Relaxed surfaces of Ir3Ru4 (R-3m)

Miller indices refer to the conventional cell with roughly a = 2.7 Å, c = 45.2 Å. A slab's termination, or an adsorbate's site, needn't be the most stable one. Unless it was free, the lattice is the bulk crystal's, which may come from another functional.

A (0001) slab (3 Ir and 4 Ru atoms), relaxed in r2SCAN with the first 3 atoms held:
7
Lattice="2.7124 0 0 -1.3562 2.349 0 0 0 27.3993" pbc="T T F"
Ir 0 0 11.477
Ru 1.356 0.783 13.641
Ir 0 0 15.833
Ru 0 0 7.263
Ru 1.356 0.783 9.306
Ru 0 1.566 18.013
Ir 0 0 20.124

A (10-11) slab (15 Ir and 20 Ru atoms), relaxed in r2SCAN:
35
Lattice="2.7124 0 0 -1.3562 15.1838 0 0 0 25.1412" pbc="T T F"
Ru 0 12.97 7.343
Ru 0 8.64 7.578
Ir 0 4.358 7.768
Ir 0 0.012 7.989
Ir 1.356 10.854 8.06
Ru 1.356 6.547 8.3
Ru 1.356 2.205 8.528
Ru 1.356 13.071 9.531
Ru 1.356 8.739 9.759
Ir 1.356 4.459 10.012
Ir 1.356 0.107 10.256
Ir 0 10.963 10.437
Ru 0 6.695 10.636
Ru 0 2.339 10.859
Ru 0 13.199 11.93
Ru 0 8.856 12.14
Ir 0 4.589 12.35
Ir 0 0.242 12.571
Ir 1.356 11.079 12.792
Ru 1.356 6.813 13.001
Ru 1.356 2.47 13.211
Ru 1.357 13.329 14.282
Ru 1.356 8.973 14.505
Ir 1.357 4.705 14.704
Ir 1.356 0.378 14.885
Ir 0 11.209 15.129
Ru 0 6.929 15.382
Ru 0 2.597 15.61
Ru 0 13.464 16.613
Ru 0 9.122 16.841
Ir 0 4.815 17.081
Ir 0 0.472 17.152
Ir 1.356 11.31 17.374
Ru 1.356 7.028 17.564
Ru 1.356 2.698 17.798

A (10-14) slab (15 Ir and 20 Ru atoms), relaxed in r2SCAN with the first 14 atoms held:
35
Lattice="2.7124 0 0 0 15.4837 0 0 0 25.6893" pbc="T T F"
Ir 0 11.217 10.715
Ir 1.356 4.741 11.253
Ru 0 7.039 11.578
Ru 0 13.654 11.811
Ir 1.356 0.475 12.134
Ru 0 2.78 12.458
Ru 0 9.395 12.69
Ir 1.356 11.693 13.015
Ir 0 5.217 13.554
Ru 1.356 7.514 13.878
Ru 1.356 14.129 14.111
Ir 0 0.95 14.435
Ru 1.356 3.255 14.758
Ru 1.356 9.87 14.991
Ru 0 12.75 7.338
Ir 1.356 15.06 7.646
Ru 0 1.818 7.955
Ru 0 8.501 8.222
Ir 1.356 10.762 8.374
Ir 0 4.296 8.983
Ru 1.356 6.521 9.252
Ru 1.356 13.171 9.489
Ir 0 0.024 9.849
Ru 1.356 2.321 10.134
Ru 1.356 8.914 10.363
Ir 0 12.19 15.293
Ir 1.356 5.673 15.865
Ru 0 7.983 16.19
Ru 0 14.63 16.424
Ir 1.356 1.439 16.646
Ru 0 3.682 17.004
Ru 0 10.364 17.302
Ir 1.356 12.615 17.494
Ir 0 6.179 18.066
Ru 1.356 8.407 18.355

A (01-12) slab (30 Ir and 40 Ru atoms), relaxed in r2SCAN:
70
Lattice="2.7124 0 0 0 30.4886 0 0 0 26.1028" pbc="T T F"
Ir 0 30.482 7.455
Ir 0 4.288 7.807
Ir 0 19.603 7.77
Ru 1.356 2.048 8.238
Ru 0 8.563 8.222
Ru 0 23.864 8.238
Ru 1.356 17.422 8.298
Ru 1.356 6.38 8.637
Ru 0 12.894 8.642
Ru 1.356 21.705 8.639
Ru 0 28.14 8.623
Ir 1.356 10.678 9.023
Ir 1.356 25.986 9.082
Ir 1.356 15.033 9.487
Ir 1.356 30.25 9.677
Ir 1.356 4.059 10.043
Ir 1.356 19.349 10.007
Ru 1.356 8.333 10.395
Ru 1.356 23.63 10.414
Ru 0 17.083 10.496
Ru 0 1.858 10.598
Ru 1.356 12.651 10.8
Ru 1.356 27.916 10.908
Ru 0 6.184 10.971
Ru 0 21.442 10.966
Ir 0 10.424 11.385
Ir 0 25.693 11.443
Ir 0 14.762 11.802
Ir 0 30.003 11.977
Ir 0 19.095 12.323
Ir 0 3.851 12.375
Ru 0 8.09 12.77
Ru 0 23.335 12.785
Ru 1.356 1.62 12.92
Ru 1.356 16.859 12.851
Ru 0 12.418 13.183
Ru 1.356 5.948 13.332
Ru 1.356 21.191 13.318
Ru 0 27.668 13.251
Ir 1.356 10.186 13.728
Ir 1.356 25.431 13.779
Ir 1.356 14.524 14.126
Ir 1.356 29.765 14.301
Ir 1.356 3.614 14.718
Ir 1.356 18.833 14.659
Ru 1.356 7.854 15.132
Ru 1.356 23.084 15.137
Ru 0 16.611 15.195
Ru 0 1.386 15.302
Ru 1.356 12.18 15.505
Ru 1.356 27.444 15.607
Ru 0 5.704 15.708
Ru 0 20.896 15.689
Ir 0 9.979 16.059
Ir 0 25.178 16.096
Ir 0 14.276 16.426
Ir 0 29.493 16.616
Ir 0 18.54 17.021
Ir 0 3.36 17.08
Ru 1.356 1.143 17.46
Ru 0 7.658 17.466
Ru 1.356 16.387 17.48
Ru 0 22.821 17.464
Ru 0 27.104 17.805
Ru 1.356 5.475 17.881
Ru 0 11.989 17.865
Ru 1.356 20.663 17.865
Ir 1.356 9.75 18.296
Ir 1.356 24.924 18.333
Ir 1.356 14.044 18.647
